Relaxed surfaces of Y7Ta3O18 (P-1)

Miller indices refer to the conventional cell with roughly a = 6.4 Å, b = 6.4 Å, c = 18.8 Å, alpha = 89.8°, beta = 89.9°, gamma = 70.3°. A slab's termination, or an adsorbate's site, needn't be the most stable one. Unless it was free, the lattice is the bulk crystal's, which may come from another functional.

A (001) slab (72 O, 12 Ta and 28 Y atoms), relaxed in r2SCAN with the first 80 atoms held:
112
Lattice="7.3725 0 0 0.01 10.4268 0 0 0 33.8876" pbc="T T F"
O 2.32 1.351 11.133
O 6.011 6.564 11.133
O 5.161 1.308 11.19
O 1.48 6.522 11.19
Y 3.568 5.207 11.345
Y 7.259 10.42 11.345
Ta 3.673 0.006 11.44
Ta 7.364 5.22 11.44
O 1.509 3.94 11.593
O 5.937 3.914 11.639
O 2.256 9.128 11.639
O 5.2 9.153 11.593
O 0.015 1.344 13.13
O 3.706 6.557 13.13
Y 1.956 2.421 13.222
Y 5.647 7.635 13.222
O 3.676 0.611 13.345
Y 5.436 2.419 13.254
O 3.691 3.762 13.262
O 7.367 5.824 13.345
Y 1.755 7.633 13.254
O 0.009 8.975 13.262
O 1.399 3.772 15.003
O 5.888 3.952 14.974
Y 3.756 5.185 14.982
O 5.09 8.986 15.003
O 2.207 9.165 14.974
Y 0.075 10.399 14.982
O 5.416 1.144 15.198
O 2.015 1.333 15.23
O 1.735 6.358 15.198
O 5.706 6.547 15.23
Ta 3.708 0.003 15.296
Ta 0.027 5.216 15.296
O 3.485 3.735 16.771
O 7.176 8.948 16.771
O 3.574 1.177 16.92
Ta 1.858 2.602 16.944
Y 5.544 2.602 16.944
O 7.265 6.391 16.92
Y 1.863 7.815 16.944
Ta 5.549 7.815 16.944
O 0.142 4.026 16.968
O 3.833 9.239 16.968
O 0.231 1.468 17.117
O 3.922 6.682 17.117
Ta 0.007 5.2 18.592
Ta 3.698 10.414 18.592
O 1.701 3.87 18.657
O 5.672 4.059 18.69
O 5.392 9.084 18.657
O 1.991 9.273 18.69
Y 7.332 0.018 18.906
O 5.2 1.252 18.914
O 2.317 1.431 18.884
Y 3.651 5.231 18.906
O 1.519 6.465 18.914
O 6.008 6.645 18.884
O 0.039 4.593 20.543
O 3.731 9.806 20.543
O 0.025 1.441 20.625
Y 5.652 2.784 20.633
O 3.716 6.655 20.625
Y 1.971 7.998 20.633
Y 1.759 2.782 20.666
Y 5.451 7.995 20.666
O 3.7 3.86 20.758
O 0.019 9.073 20.758
O 5.151 1.289 22.249
O 1.469 6.502 22.249
O 2.207 1.263 22.294
O 5.898 6.477 22.294
Ta 0.043 5.197 22.448
Ta 3.734 10.41 22.448
Y 3.839 5.21 22.543
Y 0.158 10.424 22.543
O 5.927 3.895 22.697
O 2.246 9.108 22.697
O 1.395 3.853 22.755
O 5.087 9.066 22.755
O 2.969 3.122 7.477
O 4.47 3.119 7.487
O 1.709 6.365 7.603
O 5.723 6.423 7.636
Y 3.72 5.215 7.871
Ta 0.024 5.699 7.986
O 0.007 4.392 9.347
Y 1.787 2.699 9.511
O 0.013 1.538 9.611
Y 5.613 2.706 9.557
O 3.698 6.649 9.55
Y 1.971 8.092 9.634
Y 5.421 8.088 9.581
O 3.692 9.662 9.558
O 3.709 3.88 9.75
O 0.012 8.979 9.675
O 0.007 1.323 24.138
O 3.714 6.651 24.213
Y 5.475 2.498 24.331
O 3.703 3.666 24.277
O 0.034 5.968 24.33
Y 1.755 7.538 24.254
Y 5.677 7.542 24.307
O 0.028 8.981 24.337
Y 1.928 2.504 24.377
O 3.708 0.811 24.541
Ta 3.701 9.931 25.902
Y 7.378 10.415 26.017
O 5.376 9.207 26.252
O 2.016 9.265 26.285
O 0.747 2.081 26.411
O 6.618 2.084 26.401

A (001) slab with F added as an adsorbate (1 F, 72 O, 12 Ta and 28 Y atoms, net moment 0.7 μB), relaxed in r2SCAN with the first 96 atoms held:
113
Lattice="7.3725 0 0 0.01 10.4268 0 0 0 33.8876" pbc="T T F"
O 2.969 3.122 6.227
O 4.47 3.119 6.237
O 1.709 6.365 6.353
O 5.723 6.423 6.386
Y 3.72 5.215 6.621
Ta 0.024 5.699 6.736
O 0.007 4.392 8.097
Y 1.787 2.699 8.261
Y 5.613 2.706 8.307
O 3.698 6.649 8.3
Y 5.421 8.088 8.331
O 3.692 9.662 8.308
O 0.013 1.538 8.361
Y 1.971 8.092 8.384
O 0.012 8.979 8.425
O 3.709 3.88 8.5
O 5.161 1.308 9.94
O 2.32 1.351 9.883
O 1.48 6.522 9.94
O 6.011 6.564 9.883
Y 3.568 5.207 10.095
Y 7.259 10.42 10.095
Ta 3.673 0.006 10.19
Ta 7.364 5.22 10.19
O 1.509 3.94 10.343
O 5.2 9.153 10.343
O 5.937 3.914 10.389
O 2.256 9.128 10.389
O 0.015 1.344 11.88
O 3.706 6.557 11.88
Y 1.956 2.421 11.972
Y 5.436 2.419 12.004
O 3.691 3.762 12.012
Y 1.755 7.633 12.004
Y 5.647 7.635 11.972
O 0.009 8.975 12.012
O 3.676 0.611 12.095
O 7.367 5.824 12.095
O 5.888 3.952 13.724
Y 3.756 5.185 13.732
O 2.207 9.165 13.724
Y 0.075 10.399 13.732
O 1.399 3.772 13.753
O 5.09 8.986 13.753
O 5.416 1.144 13.948
O 1.735 6.358 13.948
Ta 3.708 0.003 14.046
O 2.015 1.333 13.98
Ta 0.027 5.216 14.046
O 5.706 6.547 13.98
O 3.485 3.735 15.521
O 7.176 8.948 15.521
O 3.574 1.177 15.67
Ta 1.858 2.602 15.694
Y 5.544 2.602 15.694
O 0.142 4.026 15.718
O 7.265 6.391 15.67
Y 1.863 7.815 15.694
Ta 5.549 7.815 15.694
O 3.833 9.239 15.718
O 0.231 1.468 15.867
O 3.922 6.682 15.867
Ta 0.007 5.2 17.342
Ta 3.698 10.414 17.342
O 1.701 3.87 17.407
O 5.672 4.059 17.44
O 5.392 9.084 17.407
O 1.991 9.273 17.44
O 2.317 1.431 17.634
O 6.008 6.645 17.634
Y 7.332 0.018 17.656
O 5.2 1.252 17.664
Y 3.651 5.231 17.656
O 1.519 6.465 17.664
O 0.039 4.593 19.293
O 3.731 9.806 19.293
O 0.025 1.441 19.375
Y 1.759 2.782 19.416
Y 5.652 2.784 19.383
O 3.716 6.655 19.375
Y 1.971 7.998 19.383
Y 5.451 7.995 19.416
O 3.7 3.86 19.508
O 0.019 9.073 19.508
O 2.207 1.263 21.044
O 5.151 1.289 20.999
O 1.469 6.502 20.999
O 5.898 6.477 21.044
Ta 0.043 5.197 21.198
Ta 3.734 10.41 21.198
Y 3.839 5.21 21.293
Y 0.158 10.424 21.293
O 5.927 3.895 21.447
O 2.246 9.108 21.447
O 1.395 3.853 21.505
O 5.087 9.066 21.505
O 3.701 6.651 22.916
Y 5.432 2.364 23.023
O 3.75 3.649 23.018
O 3.696 0.717 23.078
O 0.064 1.417 23.058
Y 2.034 2.433 23.069
O 0.034 5.953 23.082
Y 1.756 7.534 23.055
Y 5.666 7.51 23.088
O 7.358 9.014 23.167
O 2.358 9.109 24.637
O 4.774 8.886 24.736
Ta 3.683 0.09 24.87
Y 0.22 10.369 24.915
O 5.355 1.036 25.07
O 2.172 1.257 25.169
F 7.217 9.344 26.608

A (001) slab with F added as an adsorbate (1 F, 72 O, 12 Ta and 28 Y atoms, net moment 1 μB), relaxed in r2SCAN with the first 96 atoms held:
113
Lattice="7.3725 0 0 0.01 10.4268 0 0 0 33.8876" pbc="T T F"
O 2.969 3.122 6.227
O 4.47 3.119 6.237
O 1.709 6.365 6.353
O 5.723 6.423 6.386
Y 3.72 5.215 6.621
Ta 0.024 5.699 6.736
O 0.007 4.392 8.097
Y 1.787 2.699 8.261
Y 5.613 2.706 8.307
O 3.698 6.649 8.3
Y 5.421 8.088 8.331
O 3.692 9.662 8.308
O 0.013 1.538 8.361
Y 1.971 8.092 8.384
O 0.012 8.979 8.425
O 3.709 3.88 8.5
O 5.161 1.308 9.94
O 2.32 1.351 9.883
O 1.48 6.522 9.94
O 6.011 6.564 9.883
Y 3.568 5.207 10.095
Y 7.259 10.42 10.095
Ta 3.673 0.006 10.19
Ta 7.364 5.22 10.19
O 1.509 3.94 10.343
O 5.2 9.153 10.343
O 5.937 3.914 10.389
O 2.256 9.128 10.389
O 0.015 1.344 11.88
O 3.706 6.557 11.88
Y 1.956 2.421 11.972
Y 5.436 2.419 12.004
O 3.691 3.762 12.012
Y 1.755 7.633 12.004
Y 5.647 7.635 11.972
O 0.009 8.975 12.012
O 3.676 0.611 12.095
O 7.367 5.824 12.095
O 5.888 3.952 13.724
Y 3.756 5.185 13.732
O 2.207 9.165 13.724
Y 0.075 10.399 13.732
O 1.399 3.772 13.753
O 5.09 8.986 13.753
O 5.416 1.144 13.948
O 1.735 6.358 13.948
Ta 3.708 0.003 14.046
O 2.015 1.333 13.98
Ta 0.027 5.216 14.046
O 5.706 6.547 13.98
O 3.485 3.735 15.521
O 7.176 8.948 15.521
O 3.574 1.177 15.67
Ta 1.858 2.602 15.694
Y 5.544 2.602 15.694
O 0.142 4.026 15.718
O 7.265 6.391 15.67
Y 1.863 7.815 15.694
Ta 5.549 7.815 15.694
O 3.833 9.239 15.718
O 0.231 1.468 15.867
O 3.922 6.682 15.867
Ta 0.007 5.2 17.342
Ta 3.698 10.414 17.342
O 1.701 3.87 17.407
O 5.672 4.059 17.44
O 5.392 9.084 17.407
O 1.991 9.273 17.44
O 2.317 1.431 17.634
O 6.008 6.645 17.634
Y 7.332 0.018 17.656
O 5.2 1.252 17.664
Y 3.651 5.231 17.656
O 1.519 6.465 17.664
O 0.039 4.593 19.293
O 3.731 9.806 19.293
O 0.025 1.441 19.375
Y 1.759 2.782 19.416
Y 5.652 2.784 19.383
O 3.716 6.655 19.375
Y 1.971 7.998 19.383
Y 5.451 7.995 19.416
O 3.7 3.86 19.508
O 0.019 9.073 19.508
O 2.207 1.263 21.044
O 5.151 1.289 20.999
O 1.469 6.502 20.999
O 5.898 6.477 21.044
Ta 0.043 5.197 21.198
Ta 3.734 10.41 21.198
Y 3.839 5.21 21.293
Y 0.158 10.424 21.293
O 5.927 3.895 21.447
O 2.246 9.108 21.447
O 1.395 3.853 21.505
O 5.087 9.066 21.505
O 3.728 6.665 22.924
Y 5.344 2.382 22.997
O 3.674 3.662 23.014
Y 1.762 7.503 22.993
O 3.721 0.676 23.077
O 7.362 1.393 23.061
Y 2.047 2.327 23.071
O 0.027 5.992 23.084
Y 5.665 7.564 23.102
O 0.071 9.038 23.152
F 2.56 8.836 24.63
Y 7.23 0.034 24.753
O 5.232 9.104 24.838
O 2.014 0.936 25.007
Ta 3.863 0.028 25.1
O 5.339 1.292 25.05
O 3.487 0.005 26.91

A (001) slab (72 O, 12 Ta and 28 Y atoms), relaxed in r2SCAN with the first 96 atoms held:
112
Lattice="7.3725 0 0 0.01 10.4268 0 0 0 33.8876" pbc="T T F"
O 2.969 3.122 6.227
O 4.47 3.119 6.237
O 1.709 6.365 6.353
O 5.723 6.423 6.386
Y 3.72 5.215 6.621
Ta 0.024 5.699 6.736
O 0.007 4.392 8.097
Y 1.787 2.699 8.261
Y 5.613 2.706 8.307
O 3.698 6.649 8.3
Y 5.421 8.088 8.331
O 3.692 9.662 8.308
O 0.013 1.538 8.361
Y 1.971 8.092 8.384
O 0.012 8.979 8.425
O 3.709 3.88 8.5
O 5.161 1.308 9.94
O 2.32 1.351 9.883
O 1.48 6.522 9.94
O 6.011 6.564 9.883
Y 3.568 5.207 10.095
Y 7.259 10.42 10.095
Ta 3.673 0.006 10.19
Ta 7.364 5.22 10.19
O 1.509 3.94 10.343
O 5.2 9.153 10.343
O 5.937 3.914 10.389
O 2.256 9.128 10.389
O 0.015 1.344 11.88
O 3.706 6.557 11.88
Y 1.956 2.421 11.972
Y 5.436 2.419 12.004
O 3.691 3.762 12.012
Y 1.755 7.633 12.004
Y 5.647 7.635 11.972
O 0.009 8.975 12.012
O 3.676 0.611 12.095
O 7.367 5.824 12.095
O 5.888 3.952 13.724
Y 3.756 5.185 13.732
O 2.207 9.165 13.724
Y 0.075 10.399 13.732
O 1.399 3.772 13.753
O 5.09 8.986 13.753
O 5.416 1.144 13.948
O 1.735 6.358 13.948
Ta 3.708 0.003 14.046
O 2.015 1.333 13.98
Ta 0.027 5.216 14.046
O 5.706 6.547 13.98
O 3.485 3.735 15.521
O 7.176 8.948 15.521
O 3.574 1.177 15.67
Ta 1.858 2.602 15.694
Y 5.544 2.602 15.694
O 0.142 4.026 15.718
O 7.265 6.391 15.67
Y 1.863 7.815 15.694
Ta 5.549 7.815 15.694
O 3.833 9.239 15.718
O 0.231 1.468 15.867
O 3.922 6.682 15.867
Ta 0.007 5.2 17.342
Ta 3.698 10.414 17.342
O 1.701 3.87 17.407
O 5.672 4.059 17.44
O 5.392 9.084 17.407
O 1.991 9.273 17.44
O 2.317 1.431 17.634
O 6.008 6.645 17.634
Y 7.332 0.018 17.656
O 5.2 1.252 17.664
Y 3.651 5.231 17.656
O 1.519 6.465 17.664
O 0.039 4.593 19.293
O 3.731 9.806 19.293
O 0.025 1.441 19.375
Y 1.759 2.782 19.416
Y 5.652 2.784 19.383
O 3.716 6.655 19.375
Y 1.971 7.998 19.383
Y 5.451 7.995 19.416
O 3.7 3.86 19.508
O 0.019 9.073 19.508
O 2.207 1.263 21.044
O 5.151 1.289 20.999
O 1.469 6.502 20.999
O 5.898 6.477 21.044
Ta 0.043 5.197 21.198
Ta 3.734 10.41 21.198
Y 3.839 5.21 21.293
Y 0.158 10.424 21.293
O 5.927 3.895 21.447
O 2.246 9.108 21.447
O 1.395 3.853 21.505
O 5.087 9.066 21.505
O 3.699 6.656 22.936
Y 5.403 2.369 23.047
O 3.74 3.645 23.034
O 3.716 0.662 23.084
O 0.047 1.378 23.114
Y 2.047 2.416 23.083
O 0.033 5.986 23.101
Y 1.759 7.546 23.062
Y 5.651 7.544 23.094
O 0.009 9.039 23.106
O 4.972 8.973 24.77
O 2.192 9.107 24.791
Y 0.23 10.379 24.759
Ta 3.734 10.406 24.855
O 2.123 1.228 25.106
O 5.24 1.163 25.152

A (010) slab (72 O, 12 Ta and 28 Y atoms), relaxed in r2SCAN with the first 56 atoms held:
112
Lattice="6.3879 0 0 0.0058 18.5876 0 0 0 27.3457" pbc="T T F"
O 1.931 7.536 9.919
O 5.495 9.307 9.874
O 1.904 0.23 10.234
O 1.918 3.529 10.216
O 1.894 11.252 10.162
O 1.896 14.587 10.229
O 5.836 1.871 10.279
O 5.899 12.881 10.29
Y 2.983 5.592 10.636
Ta 0.006 14.785 10.639
Y 2.972 16.699 10.649
Y 3.417 1.864 10.668
Ta 6.383 3.777 10.679
Ta 0.013 7.634 10.653
Y 3.194 9.281 10.659
Ta 6.376 10.929 10.664
Y 3.406 12.971 10.681
Ta 6.391 18.575 10.659
O 0.49 5.682 11.028
O 0.553 16.692 11.038
O 4.493 3.976 11.089
O 4.471 15.034 11.101
O 4.485 18.333 11.083
O 4.495 7.31 11.156
O 0.893 9.256 11.444
O 4.458 11.027 11.399
O 0.207 0.214 12.605
O 0.31 3.468 12.559
O 0.374 11.219 12.619
O 0.174 14.629 12.616
O 3.07 5.597 12.837
O 0.12 7.565 12.804
O 3.098 16.694 12.84
O 3.147 1.828 12.888
O 3.156 13.093 12.896
O 2.929 9.105 12.994
Y 0.974 5.555 13.478
Y 0.994 16.719 13.451
Y 4.27 7.316 13.608
Y 4.338 14.877 13.565
Ta 1.064 9.277 13.667
Y 4.247 11.239 13.726
Y 4.261 18.571 13.667
Y 4.178 3.678 13.769
Y 1.135 1.835 13.883
Y 1.155 12.999 13.857
O 5.587 9.449 14.34
O 5.361 5.462 14.439
O 5.37 16.726 14.447
O 5.419 1.86 14.495
O 2.009 10.99 14.531
O 5.446 12.958 14.498
O 1.955 3.925 14.718
O 1.755 7.335 14.715
O 1.922 18.341 14.73
O 1.818 15.087 14.775
O 4.309 0.049 6.701
O 4.568 10.849 6.721
O 1.065 5.608 6.815
O 4.397 7.795 6.787
O 1.091 16.731 6.827
O 1.045 13.056 6.933
O 1.049 1.815 7.023
O 0.649 9.102 7.088
Y 5.375 5.803 7.446
Y 5.361 16.871 7.386
Y 2.278 0.019 7.573
Ta 5.204 9.334 7.636
Y 2.126 7.395 7.669
Y 5.459 12.757 7.732
Y 5.435 1.629 7.814
Y 2.097 11.224 7.802
Y 1.86 14.897 7.837
Y 1.865 3.722 7.866
O 3.404 2.047 8.444
O 3.341 5.46 8.377
O 3.388 13.053 8.395
O 3.277 9.425 8.479
O 3.352 16.558 8.45
O 6.324 11.066 8.605
O 6.111 3.936 8.651
O 6.095 15.027 8.668
O 6.141 18.301 8.748
O 6.074 7.162 8.821
O 1.132 9.282 15.76
O 4.129 14.843 15.828
O 4.128 7.583 15.923
O 4.141 3.676 16.028
O 1.631 12.843 16.134
O 1.455 1.823 16.247
O 4 11.188 16.291
O 3.993 0.287 16.482
Ta 2.005 10.89 16.511
Y 5.112 5.606 16.608
Ta 2.098 7.575 16.591
Y 5.355 9.323 16.616
Ta 2.062 18.505 16.563
Y 5.447 2.03 16.694
Y 5.257 13.159 16.739
Ta 2.199 14.721 16.693
Y 5.102 16.656 16.65
Ta 2.175 3.75 16.791
O 2.672 5.738 17.096
O 2.67 16.701 17.094
O 0.272 4.038 17.177
O 0.3 7.298 17.212
O 0.285 15.005 17.194
O 0.288 18.249 17.193
O 0.318 11.042 17.411
O 2.759 9.19 17.517
O 3.318 13.829 17.904
O 2.987 2.889 18.145

A (010) slab (72 O, 12 Ta and 28 Y atoms), relaxed in r2SCAN with the first 28 atoms held:
112
Lattice="6.3879 0 0 0.0058 18.5876 0 0 0 27.3457" pbc="T T F"
O 2.987 2.889 6.701
O 3.318 13.829 6.942
O 2.759 9.19 7.329
O 0.318 11.042 7.435
O 0.3 7.298 7.634
O 0.272 4.038 7.669
O 2.672 5.738 7.75
O 0.285 15.005 7.652
O 0.288 18.249 7.653
O 2.67 16.701 7.752
Ta 2.175 3.75 8.055
Y 5.257 13.159 8.106
Y 5.447 2.03 8.152
Y 5.112 5.606 8.238
Y 5.355 9.323 8.23
Ta 2.199 14.721 8.153
Y 5.102 16.656 8.195
Ta 2.098 7.575 8.254
Ta 2.005 10.89 8.335
Ta 2.062 18.505 8.283
O 3.993 0.287 8.363
O 1.455 1.823 8.599
O 4 11.188 8.554
O 1.631 12.843 8.712
O 4.141 3.676 8.818
O 4.128 7.583 8.922
O 4.129 14.843 9.018
O 1.132 9.282 9.085
O 1.955 3.863 10.142
O 1.942 7.098 10.074
O 1.853 15.064 10.123
O 1.94 18.291 10.12
O 5.397 1.802 10.292
O 2 11.048 10.343
O 5.397 12.936 10.283
O 5.347 5.544 10.399
O 5.397 16.853 10.368
O 5.455 9.541 10.528
Y 1.131 1.891 10.925
Y 1.107 13.073 10.953
Y 4.135 3.722 11.077
Y 4.193 11.297 11.124
Y 4.116 7.346 11.154
Y 4.21 14.954 11.203
Y 4.327 0.04 11.335
Y 0.977 5.54 11.316
Ta 0.895 9.524 11.371
Y 0.985 16.666 11.421
O 2.783 9.162 11.845
O 3.126 1.846 12.014
O 3.059 5.561 12.045
O 0.201 7.688 11.971
O 3.121 13.151 12.012
O 3.079 16.742 12.067
O 0.338 11.239 12.204
O 0.229 0.216 12.251
O 0.197 3.425 12.309
O 0.097 14.649 12.3
O 0.795 9.355 13.516
O 4.477 11.055 13.492
O 4.455 7.409 13.559
O 0.43 5.682 13.655
O 4.464 18.426 13.74
O 4.418 3.981 13.804
O 4.424 15.147 13.902
O 0.523 16.73 13.869
Ta 6.33 7.602 14.101
Ta 0.002 0.056 14.177
Ta 6.294 3.827 14.174
Y 2.971 5.623 14.226
Y 3.133 9.302 14.156
Y 3.384 13.072 14.208
Y 3.383 1.956 14.262
Ta 6.304 10.966 14.315
Ta 6.29 14.835 14.25
Y 2.958 16.801 14.282
O 5.841 1.9 14.598
O 1.867 11.436 14.638
O 5.819 12.947 14.565
O 1.819 3.603 14.675
O 1.817 14.656 14.719
O 1.882 0.291 14.753
O 1.905 7.512 14.808
O 5.406 9.28 15.115
O 6.024 6.969 15.862
O 6.026 18.323 16.082
O 6.021 3.964 16.208
O 3.083 9.458 16.348
O 6.346 11.111 16.281
O 6.031 15.037 16.271
O 3.37 2.137 16.463
O 3.25 5.493 16.477
O 3.391 13.156 16.494
O 3.309 16.627 16.461
Y 1.784 3.768 17.004
Y 2.169 11.373 17.046
Y 1.817 14.981 17.041
Y 5.398 1.654 17.057
Y 2.011 7.403 17.112
Y 5.464 12.844 17.136
Ta 5.059 9.352 17.195
Y 2.244 0.077 17.329
Y 5.292 5.81 17.4
Y 5.319 16.925 17.499
O 0.419 8.965 17.764
O 0.996 1.859 17.858
O 0.973 5.643 18.044
O 4.242 7.798 17.968
O 4.424 10.929 18.048
O 1.039 13.11 17.958
O 1.048 16.812 18.054
O 4.271 0.105 18.198

A (010) slab with H2O added as an adsorbate (2 H, 73 O, 12 Ta and 28 Y atoms), relaxed in r2SCAN with the first 28 atoms held:
115
Lattice="6.3879 0 0 0.0058 18.5876 0 0 0 27.3457" pbc="T T F"
O 2.987 2.889 6.701
O 3.318 13.829 6.942
O 2.759 9.19 7.329
O 0.318 11.042 7.435
O 0.3 7.298 7.634
O 0.272 4.038 7.669
O 2.672 5.738 7.75
O 0.285 15.005 7.652
O 0.288 18.249 7.653
O 2.67 16.701 7.752
Ta 2.175 3.75 8.055
Y 5.257 13.159 8.106
Y 5.447 2.03 8.152
Y 5.112 5.606 8.238
Y 5.355 9.323 8.23
Ta 2.199 14.721 8.153
Y 5.102 16.656 8.195
Ta 2.098 7.575 8.254
Ta 2.005 10.89 8.335
Ta 2.062 18.505 8.283
O 3.993 0.287 8.363
O 1.455 1.823 8.599
O 4 11.188 8.554
O 1.631 12.843 8.712
O 4.141 3.676 8.818
O 4.128 7.583 8.922
O 4.129 14.843 9.018
O 1.132 9.282 9.085
O 1.956 3.856 10.15
O 1.936 7.091 10.072
O 1.853 15.068 10.114
O 1.943 18.309 10.124
O 5.403 1.809 10.296
O 1.999 11.046 10.345
O 5.396 12.937 10.28
O 5.353 5.532 10.4
O 5.404 16.879 10.351
O 5.443 9.507 10.523
Y 1.132 1.879 10.936
Y 1.098 13.093 10.967
Y 4.128 3.722 11.065
Y 4.195 11.296 11.112
Y 4.133 7.351 11.153
Y 4.239 14.948 11.203
Y 4.342 0.036 11.339
Y 0.98 5.538 11.329
Ta 0.894 9.511 11.354
Y 0.988 16.674 11.408
O 2.779 9.133 11.836
O 3.14 1.845 12.029
O 0.19 7.659 11.978
O 3.117 13.153 12.016
O 3.068 5.557 12.053
O 3.104 16.752 12.053
O 0.3 11.217 12.159
O 0.065 14.743 12.238
O 0.21 0.222 12.287
O 0.221 3.403 12.349
O 0.791 9.355 13.473
O 4.412 11.018 13.45
O 4.471 7.396 13.593
O 0.456 5.674 13.687
O 4.437 3.99 13.842
O 4.467 18.409 13.82
O 0.566 16.728 13.863
O 4.421 15.151 13.977
Ta 6.339 7.626 14.106
Y 3.133 9.306 14.146
Ta 6.383 0.019 14.219
Ta 6.313 3.822 14.2
Y 2.971 5.631 14.23
Y 3.41 13.027 14.219
O 5.872 12.953 14.211
Ta 6.3 14.809 14.249
Y 3.403 1.971 14.256
Ta 6.253 10.983 14.267
Y 2.917 16.771 14.255
O 1.888 0.337 14.747
O 5.841 1.88 14.665
O 1.838 3.606 14.722
O 1.788 11.366 14.675
O 1.835 14.606 14.712
O 1.942 7.544 14.814
O 5.468 9.28 15.108
O 6.137 6.985 15.895
O 6.037 3.977 16.243
O 6.012 11.356 16.197
O 6.07 14.985 16.246
O 6.148 18.224 16.165
O 3.195 9.555 16.36
O 3.111 16.693 16.443
O 3.365 2.103 16.492
O 3.255 5.535 16.493
O 3.315 12.994 16.454
Y 1.779 3.813 17.031
Y 1.85 11.26 16.986
Y 5.414 1.582 17.067
Y 2.007 7.442 17.087
Y 1.944 14.764 17.054
Y 2.25 0.201 17.177
Ta 5.061 9.481 17.226
Y 5.31 5.846 17.388
Y 5.09 16.745 17.473
O 0.573 9.246 17.587
Y 5.225 12.947 17.575
O 0.988 1.885 17.884
O 4.366 7.865 17.973
O 0.97 13.033 18.014
O 0.995 5.703 18.072
O 4.23 0.04 18.151
O 4.523 10.902 18.309
O 0.934 16.643 18.343
O 4.089 14.842 18.532
H 1.078 16.631 19.293
H 3.892 14.853 19.473

A (010) slab (72 O, 12 Ta and 28 Y atoms), relaxed in r2SCAN with the first 28 atoms held:
112
Lattice="6.3879 0 0 0.0058 18.5876 0 0 0 27.3457" pbc="T T F"
O 2.987 2.889 6.701
O 3.318 13.829 6.942
O 2.759 9.19 7.329
O 0.318 11.042 7.435
O 0.3 7.298 7.634
O 0.272 4.038 7.669
O 2.672 5.738 7.75
O 0.285 15.005 7.652
O 0.288 18.249 7.653
O 2.67 16.701 7.752
Ta 2.175 3.75 8.055
Y 5.257 13.159 8.106
Y 5.447 2.03 8.152
Y 5.112 5.606 8.238
Y 5.355 9.323 8.23
Ta 2.199 14.721 8.153
Y 5.102 16.656 8.195
Ta 2.098 7.575 8.254
Ta 2.005 10.89 8.335
Ta 2.062 18.505 8.283
O 3.993 0.287 8.363
O 1.455 1.823 8.599
O 4 11.188 8.554
O 1.631 12.843 8.712
O 4.141 3.676 8.818
O 4.128 7.583 8.922
O 4.129 14.843 9.018
O 1.132 9.282 9.085
O 1.958 3.863 10.143
O 1.935 7.101 10.074
O 1.855 15.064 10.119
O 1.948 18.302 10.122
O 5.397 1.806 10.294
O 1.999 11.047 10.343
O 5.392 12.932 10.285
O 5.353 5.538 10.397
O 5.392 16.869 10.359
O 5.45 9.521 10.524
Y 1.131 1.892 10.927
Y 1.099 13.085 10.961
Y 4.137 3.719 11.074
Y 4.19 11.295 11.121
Y 4.133 7.347 11.153
Y 4.215 14.951 11.209
Y 4.32 0.036 11.337
Y 0.98 5.538 11.323
Ta 0.901 9.504 11.35
Y 0.984 16.674 11.412
O 2.789 9.141 11.83
O 3.127 1.849 12.023
O 3.067 5.564 12.046
O 0.193 7.669 11.974
O 3.109 13.146 12.034
O 3.082 16.741 12.068
O 0.318 11.219 12.174
O 0.068 14.72 12.245
O 0.228 0.222 12.256
O 0.203 3.428 12.316
O 0.812 9.351 13.477
O 4.43 11.019 13.466
O 4.477 7.395 13.593
O 0.449 5.681 13.681
O 4.425 3.983 13.822
O 4.465 18.416 13.754
O 4.403 15.135 13.926
O 0.532 16.727 13.87
Ta 6.348 7.619 14.108
Y 3.144 9.295 14.146
Ta 0.002 0.043 14.176
Ta 6.301 3.822 14.181
Y 2.967 5.617 14.225
Y 3.388 13.047 14.239
Ta 6.273 14.809 14.223
Y 3.388 1.949 14.273
Ta 6.277 10.972 14.255
O 5.863 12.941 14.259
Y 2.939 16.781 14.283
O 5.846 1.894 14.608
O 1.827 3.596 14.688
O 1.823 11.381 14.692
O 1.8 14.626 14.716
O 1.884 0.284 14.771
O 1.937 7.531 14.808
O 5.477 9.281 15.105
O 6.125 7 15.906
O 6.033 18.307 16.088
O 6.037 3.968 16.22
O 6.109 11.299 16.209
O 3.197 9.509 16.349
O 5.989 14.929 16.26
O 3.379 2.155 16.475
O 3.26 5.523 16.479
O 3.343 13.076 16.527
O 3.27 16.578 16.462
Y 1.796 3.759 17.01
Y 1.961 11.275 17.017
Y 1.766 14.904 17.027
Y 5.391 1.629 17.066
Y 2.005 7.407 17.089
Ta 5.08 9.406 17.218
Y 2.21 0.028 17.319
Y 5.316 5.81 17.382
Y 5.321 12.818 17.435
Y 5.289 16.884 17.456
O 0.572 9.21 17.622
O 0.996 1.843 17.854
O 4.363 7.827 17.987
O 0.988 13.049 18.019
O 1.009 16.752 18.037
O 0.996 5.674 18.057
O 4.246 0.063 18.173
O 4.485 10.868 18.239
